Relaxed structures from a DFT study of C on Al's site next to N on O's site in Al2O3 (R-3c)

They can include metastable forms, forms that only their symmetry keeps from distorting, and reference structures, such as a clean host or a free molecule. Many lattices were held, and may come from another functional. Learned potentials proposed many of the starting structures, and made any amorphous part.

A supercell with the defect (31 Al, 1 C, 1 N and 47 O atoms), relaxed in r2SCAN:
80
Lattice="4.7596 8.2438 0 9.5191 0 0 4.7596 -2.7479 -8.6642" pbc="T T T"
Al 9.501 -0.035 -8.424
Al 14.266 0.034 -8.428
Al 16.697 4.121 -8.426
O 5.697 -1.374 -7.571
O 10.432 -1.401 -7.575
O 7.851 -0.195 -7.568
O 12.617 -0.101 -7.575
O 10.224 1.487 -7.57
O 14.973 1.528 -7.571
O 8.146 2.775 -7.569
O 15.041 4.023 -7.566
C 11.954 4.063 -7.552
O 17.43 5.609 -7.575
N 12.635 2.967 -7.521
O 10.592 4.091 -7.525
O 12.54 5.296 -7.539
Al 7.135 1.38 -6.752
Al 11.864 1.372 -6.722
Al 9.538 5.543 -6.69
Al 14.329 5.464 -6.685
Al 11.907 -1.368 -6.251
Al 7.098 -1.319 -6.196
Al 9.501 2.676 -6.194
Al 14.308 2.762 -6.234
O 8.77 -1.514 -5.452
O 8.834 4.228 -5.453
O 4.04 -1.479 -5.417
O 6.379 0.149 -5.417
O 11.159 0.112 -5.427
O 8.575 1.326 -5.419
O 13.342 1.4 -5.434
O 6.446 2.645 -5.428
O 11.135 2.634 -5.362
O 13.574 4.23 -5.364
O 10.996 5.515 -5.383
O 15.753 5.498 -5.414
Al 4.729 0.02 -4.557
Al 9.522 -0.033 -4.56
Al 7.165 4.134 -4.565
Al 11.903 4.12 -4.514
Al 7.135 1.373 -4.083
Al 11.878 1.362 -4.064
Al 9.519 5.522 -4.046
Al 14.302 5.481 -4.046
O 3.307 0.008 -3.275
O 8.053 -0.01 -3.252
O 10.208 1.286 -3.284
O 7.878 2.856 -3.256
O 5.679 4.072 -3.283
O 7.87 5.37 -3.276
O 10.294 7.005 -3.289
O 14.996 6.987 -3.275
O 5.485 1.274 -3.246
O 12.61 2.853 -3.222
O 10.44 4.142 -3.222
O 12.642 5.378 -3.217
Al 4.753 2.743 -2.399
Al 9.514 2.754 -2.399
Al 11.903 6.87 -2.393
Al 7.142 6.871 -2.23
Al 4.772 -0.002 -1.944
Al 9.521 0.008 -1.943
Al 7.133 4.118 -1.941
Al 11.889 4.129 -1.891
O 1.611 -0.032 -1.202
O 6.348 5.53 -1.216
O 8.695 6.867 -1.22
O 6.442 -0.111 -1.085
O 8.784 1.507 -1.084
O 6.202 2.728 -1.079
O 10.957 2.769 -1.065
O 4.015 3.974 -1.063
O 11.192 5.618 -1.055
O 4.013 1.448 -1.044
O 8.77 4.037 -1.049
O 13.401 6.87 -1.043
Al 2.308 1.314 -0.311
Al 4.842 5.453 -0.312
Al 9.467 5.6 -0.269
Al 7.145 1.374 -0.248

A supercell with the defect (31 Al, 1 C, 1 N and 47 O atoms), relaxed in HSE06:
80
Lattice="4.7596 8.2438 0 9.5191 0 0 4.7596 -2.7479 -8.6642" pbc="T T T"
Al 9.501 -0.036 -8.423
Al 14.265 0.035 -8.428
Al 16.698 4.121 -8.425
O 5.699 -1.375 -7.572
O 10.432 -1.403 -7.574
O 7.85 -0.196 -7.569
O 12.617 -0.101 -7.575
O 10.223 1.488 -7.572
O 14.973 1.528 -7.571
O 8.147 2.774 -7.57
O 15.042 4.023 -7.566
O 17.432 5.609 -7.576
N 12.636 2.968 -7.518
O 10.605 4.09 -7.521
C 11.955 4.065 -7.547
O 12.539 5.285 -7.536
Al 7.134 1.381 -6.752
Al 11.865 1.375 -6.725
Al 9.54 5.544 -6.69
Al 14.33 5.462 -6.684
Al 11.907 -1.367 -6.251
Al 7.098 -1.317 -6.194
Al 9.5 2.675 -6.192
Al 14.306 2.762 -6.233
O 8.77 -1.515 -5.453
O 8.835 4.228 -5.455
O 4.041 -1.479 -5.418
O 6.378 0.15 -5.417
O 11.159 0.113 -5.429
O 8.574 1.324 -5.42
O 13.342 1.4 -5.433
O 6.447 2.645 -5.428
O 11.134 2.634 -5.361
O 13.575 4.231 -5.362
O 10.996 5.517 -5.382
O 15.753 5.498 -5.414
Al 4.727 0.021 -4.558
Al 9.522 -0.034 -4.561
Al 7.165 4.135 -4.567
Al 11.902 4.12 -4.515
Al 7.134 1.373 -4.081
Al 11.877 1.362 -4.064
Al 9.519 5.523 -4.044
Al 14.301 5.48 -4.043
O 3.308 0.009 -3.276
O 8.052 -0.01 -3.252
O 10.208 1.287 -3.285
O 7.878 2.856 -3.256
O 5.679 4.072 -3.283
O 7.871 5.369 -3.277
O 10.294 7.006 -3.289
O 14.995 6.987 -3.276
O 5.485 1.274 -3.245
O 12.609 2.854 -3.222
O 10.44 4.143 -3.222
O 12.641 5.378 -3.217
Al 4.752 2.743 -2.401
Al 9.514 2.755 -2.401
Al 11.902 6.87 -2.394
Al 7.142 6.871 -2.23
Al 4.772 -0.002 -1.943
Al 9.52 0.008 -1.943
Al 7.133 4.117 -1.94
Al 11.888 4.13 -1.891
O 1.611 -0.03 -1.204
O 6.347 5.53 -1.218
O 8.695 6.868 -1.223
O 6.444 -0.111 -1.085
O 8.784 1.508 -1.084
O 6.201 2.727 -1.078
O 10.956 2.77 -1.066
O 4.015 3.973 -1.065
O 11.192 5.619 -1.055
O 4.012 1.448 -1.043
O 8.77 4.038 -1.049
O 13.402 6.869 -1.042
Al 2.305 1.316 -0.316
Al 4.842 5.45 -0.316
Al 9.464 5.602 -0.268
Al 7.146 1.374 -0.249

A supercell with the defect (31 Al, 1 C, 1 N and 47 O atoms), relaxed in PBEsol:
80
Lattice="4.7596 8.2438 0 9.5191 0 0 4.7596 -2.7479 -8.6642" pbc="T T T"
Al 9.503 -0.032 -8.422
Al 14.268 0.031 -8.426
Al 16.694 4.122 -8.424
O 5.697 -1.374 -7.571
O 10.433 -1.401 -7.575
O 7.85 -0.198 -7.57
O 12.617 -0.103 -7.575
O 10.223 1.488 -7.57
O 14.971 1.53 -7.574
O 8.148 2.776 -7.571
O 15.041 4.022 -7.565
C 11.951 4.067 -7.555
O 17.428 5.61 -7.576
N 12.638 2.967 -7.524
O 10.589 4.089 -7.529
O 12.536 5.3 -7.543
Al 7.135 1.38 -6.758
Al 11.868 1.374 -6.727
Al 9.537 5.54 -6.694
Al 14.325 5.465 -6.689
Al 11.906 -1.368 -6.249
Al 7.097 -1.321 -6.194
Al 9.503 2.677 -6.192
Al 14.307 2.763 -6.233
O 8.77 -1.516 -5.451
O 8.834 4.229 -5.452
O 4.041 -1.481 -5.417
O 11.16 0.114 -5.427
O 6.377 0.152 -5.42
O 8.572 1.323 -5.422
O 13.34 1.401 -5.433
O 6.448 2.644 -5.43
O 11.138 2.634 -5.363
O 13.572 4.231 -5.366
O 10.994 5.513 -5.384
O 15.751 5.498 -5.412
Al 4.729 0.02 -4.56
Al 9.521 -0.033 -4.563
Al 7.164 4.134 -4.568
Al 11.903 4.119 -4.518
Al 7.134 1.374 -4.082
Al 11.878 1.361 -4.062
Al 9.518 5.523 -4.044
Al 14.303 5.482 -4.043
O 3.307 0.004 -3.273
O 8.054 -0.011 -3.253
O 10.206 1.286 -3.285
O 7.878 2.858 -3.257
O 5.68 4.07 -3.284
O 7.867 5.372 -3.274
O 10.295 7.008 -3.291
O 14.999 6.989 -3.274
O 5.484 1.273 -3.247
O 12.608 2.853 -3.221
O 10.441 4.143 -3.221
O 12.642 5.377 -3.217
Al 4.751 2.742 -2.4
Al 9.515 2.756 -2.4
Al 11.904 6.869 -2.394
Al 7.143 6.87 -2.234
Al 4.773 -0.003 -1.942
Al 9.521 0.008 -1.942
Al 7.133 4.117 -1.939
Al 11.89 4.128 -1.889
O 1.612 -0.037 -1.196
O 6.352 5.533 -1.21
O 8.691 6.868 -1.215
O 6.443 -0.112 -1.085
O 8.785 1.507 -1.084
O 6.202 2.729 -1.078
O 10.957 2.767 -1.063
O 4.016 3.974 -1.062
O 11.191 5.618 -1.053
O 4.016 1.449 -1.043
O 8.771 4.035 -1.049
O 13.399 6.871 -1.043
Al 2.311 1.312 -0.309
Al 4.843 5.457 -0.31
Al 9.464 5.597 -0.266
Al 7.145 1.374 -0.249

A supercell with the defect (31 Al, 1 C, 1 N and 47 O atoms), relaxed in RPBE:
80
Lattice="4.7596 8.2438 0 9.5191 0 0 4.7596 -2.7479 -8.6642" pbc="T T T"
Al 9.502 -0.031 -8.422
Al 14.268 0.031 -8.426
Al 16.694 4.121 -8.424
O 5.693 -1.374 -7.571
O 10.428 -1.401 -7.575
O 7.851 -0.193 -7.569
O 12.619 -0.098 -7.575
O 10.226 1.485 -7.57
O 14.974 1.526 -7.574
O 8.144 2.775 -7.57
O 15.042 4.025 -7.565
C 11.952 4.065 -7.561
O 12.541 5.303 -7.552
O 17.431 5.606 -7.576
N 12.637 2.963 -7.53
O 10.584 4.09 -7.538
Al 7.135 1.38 -6.759
Al 11.869 1.375 -6.728
Al 9.537 5.539 -6.694
Al 14.324 5.466 -6.689
Al 11.906 -1.368 -6.249
Al 7.096 -1.319 -6.195
Al 9.501 2.676 -6.192
Al 14.308 2.763 -6.234
O 8.768 -1.513 -5.451
O 8.833 4.226 -5.452
O 4.039 -1.477 -5.417
O 6.374 0.149 -5.42
O 11.158 0.111 -5.428
O 8.576 1.322 -5.421
O 13.344 1.402 -5.434
O 6.447 2.648 -5.43
O 11.135 2.638 -5.364
O 13.57 4.227 -5.366
O 10.999 5.513 -5.385
O 15.755 5.498 -5.413
Al 4.728 0.02 -4.56
Al 9.522 -0.034 -4.562
Al 7.165 4.134 -4.567
Al 11.903 4.119 -4.518
Al 7.134 1.374 -4.082
Al 11.877 1.36 -4.062
Al 9.518 5.523 -4.044
Al 14.303 5.482 -4.042
O 3.302 0.003 -3.274
O 8.05 -0.011 -3.253
O 10.208 1.29 -3.284
O 7.88 2.855 -3.257
O 5.676 4.07 -3.283
O 7.868 5.377 -3.274
O 10.297 7.004 -3.29
O 15.003 6.985 -3.274
O 5.485 1.276 -3.246
O 12.61 2.849 -3.221
O 10.437 4.144 -3.221
O 12.644 5.38 -3.216
Al 4.751 2.742 -2.398
Al 9.515 2.756 -2.399
Al 11.904 6.869 -2.392
Al 7.143 6.87 -2.232
Al 4.772 -0.003 -1.94
Al 9.521 0.008 -1.94
Al 7.133 4.117 -1.938
Al 11.89 4.128 -1.888
O 1.61 -0.038 -1.192
O 6.354 5.532 -1.206
O 8.692 6.87 -1.211
O 6.441 -0.108 -1.084
O 8.783 1.504 -1.084
O 6.206 2.729 -1.078
O 10.962 2.767 -1.062
O 4.014 3.979 -1.06
O 11.189 5.614 -1.052
O 4.014 1.445 -1.042
O 8.769 4.039 -1.048
O 13.404 6.871 -1.041
Al 2.312 1.309 -0.308
Al 4.845 5.459 -0.308
Al 9.464 5.597 -0.266
Al 7.145 1.374 -0.248
